Relaxed point defects in HfNBr (Pmmn)

Each is one defect in a periodic cell, named by the atoms that it adds and removes. Nearby atoms may have rearranged, and its site needn't be the most stable one. Unless it was free, the lattice is the bulk crystal's, which may come from another functional.

Sc in place of one Hf atom (Br16Hf15N16Sc, charge +1), loosely relaxed in r2SCAN+rVV10:
48
Lattice="7.1159 8.1983 0 7.1159 -8.1983 0 7.1159 0 -8.6382" pbc="T T T"
N 14.767 -5.557 -8.522
N 11.545 -5.081 -8.462
N 18.778 -0.934 -8.375
N 15.107 3.07 -8.375
N 7.998 -1.093 -8.314
N 11.591 -1.04 -8.326
N 15.139 -1.013 -8.287
N 11.541 3.064 -8.332
Hf 11.534 -3.062 -7.788
Hf 15.07 -2.962 -7.776
Hf 15.145 1.059 -7.762
Hf 18.782 1.144 -7.766
Hf 11.526 5.077 -7.807
Hf 15.128 5.086 -7.765
Hf 11.583 1.015 -7.723
Sc 8.146 0.809 -7.499
Br 16.981 1.177 -5.762
Br 13.302 -3.151 -5.73
Br 9.783 -3.074 -5.726
Br 13.445 1.001 -5.69
Br 9.749 5.137 -5.738
Br 13.304 5.072 -5.747
Br 6.182 0.944 -5.646
Br 9.95 1.005 -5.584
Br 11.457 3.077 -3.064
Br 8.011 -5.002 -3.004
Br 7.937 3.095 -2.956
Br 11.478 -5.276 -2.881
Br 4.455 -1.041 -2.917
Br 8.046 -0.964 -2.896
Br 11.603 -1.025 -2.901
Br 15.162 -0.963 -2.919
Hf 6.086 -4.924 -1.1
Hf 9.697 -5.273 -0.864
Hf 13.421 -1.118 -0.857
Hf 2.673 -1.019 -0.851
Hf 6.214 -0.97 -0.883
Hf 6.197 3.043 -0.882
Hf 9.739 3.08 -0.921
Hf 9.829 -0.972 -0.842
N 6.251 -3.029 -0.353
N 6.205 5.115 -0.359
N 9.689 -3.156 -0.265
N 6.24 1.028 -0.278
N 9.811 1.039 -0.306
N 9.771 5.123 -0.313
N 6.584 -6.762 -0.171
N 2.717 0.975 -0.219

Sc in place of one Hf atom (Br32Hf31N32Sc, charge -1), relaxed in r2SCAN+rVV10:
96
Lattice="7.1159 -8.1983 -8.6382 7.1159 8.1983 -8.6382 7.1159 -8.1983 8.6382" pbc="T T T"
Br 13.308 1.019 -14.345
Br 11.559 -5.125 -11.564
Br 15.122 -5.125 -11.561
Br 11.563 -1.029 -11.564
Hf 9.768 -5.149 -9.485
Hf 13.337 -5.132 -9.486
Hf 16.907 -5.132 -9.486
Hf 9.783 -1.031 -9.494
Hf 13.341 -1.028 -9.493
Hf 9.783 3.079 -9.494
N 9.822 -7.174 -8.974
N 20.421 -7.174 -8.974
N 9.786 1.024 -8.95
N 13.343 -7.174 -8.946
N 16.9 -7.174 -8.945
N 9.79 -3.071 -8.949
N 13.344 -3.073 -8.949
N 8.006 -5.105 -8.35
N 11.567 -5.12 -8.322
N 15.121 -5.124 -8.326
N 8.005 -1.023 -8.34
N 11.566 -1.022 -8.334
N 8.005 3.071 -8.34
N 8.006 7.153 -8.349
Sc 8.005 -7.174 -7.753
Hf 11.538 -7.174 -7.78
Hf 15.121 -7.174 -7.78
Hf 18.705 -7.174 -7.779
Hf 8.006 -3.088 -7.792
Hf 11.558 -3.079 -7.79
Hf 15.121 -3.079 -7.788
Hf 8.005 1.024 -7.794
Hf 11.562 1.025 -7.792
Hf 8.005 5.136 -7.791
Br 9.822 -7.178 -5.708
Br 13.352 -7.175 -5.707
Br 16.892 -7.174 -5.709
Br 6.229 -3.074 -5.712
Br 9.784 -3.073 -5.714
Br 13.34 -3.069 -5.714
Br 6.224 1.025 -5.719
Br 9.785 1.026 -5.721
Br 6.229 5.12 -5.712
Br 9.782 5.122 -5.713
Br 11.568 -13.32 -2.927
Br 15.123 -13.324 -2.934
Br 8.005 -9.221 -2.926
Br 11.56 -9.227 -2.925
Br 15.121 -9.229 -2.928
Br 4.449 -5.124 -2.923
Br 8.006 -5.121 -2.927
Br 11.561 -5.124 -2.923
Br 15.121 -5.115 -2.929
Br 4.444 -1.031 -2.927
Br 8.007 -1.024 -2.922
Br 11.568 -1.033 -2.924
Hf 9.784 -9.227 -0.855
Hf 13.343 -9.229 -0.856
Hf 6.226 -5.121 -0.855
Hf 9.785 -5.121 -0.854
Hf 13.343 -5.119 -0.856
Hf 13.358 -13.347 -0.847
Hf 2.653 -1.002 -0.847
Hf 6.221 -1.019 -0.847
Hf 9.79 -1.019 -0.847
Hf 13.359 -1.002 -0.846
N 9.783 -11.272 -0.31
N 13.337 -11.27 -0.311
N 6.228 -7.174 -0.313
N 9.782 -7.174 -0.313
N 13.34 -7.174 -0.312
N 2.674 -3.079 -0.31
N 6.228 -3.077 -0.309
N 9.783 -3.076 -0.309
N 13.337 -3.079 -0.31
N 11.56 -13.319 0.316
N 8.005 -9.223 0.307
N 11.56 -9.221 0.304
N 4.45 -5.127 0.304
N 8.005 -5.125 0.307
N 11.561 -5.127 0.304
N 4.451 -1.029 0.317
N 8.005 -1.026 0.314
N 11.56 -1.03 0.318
Hf 11.569 -11.278 0.849
Hf 8.005 -7.174 0.847
Hf 11.564 -7.174 0.846
Hf 4.442 -3.07 0.85
Hf 11.569 -3.07 0.85
Hf 8.005 -3.071 0.852
Br 9.785 -11.267 2.922
Br 6.227 -7.174 2.921
Br 9.783 -7.174 2.921
Br 6.224 -3.083 2.927
Br 9.785 -3.078 2.924
Br 8.007 -9.216 5.706
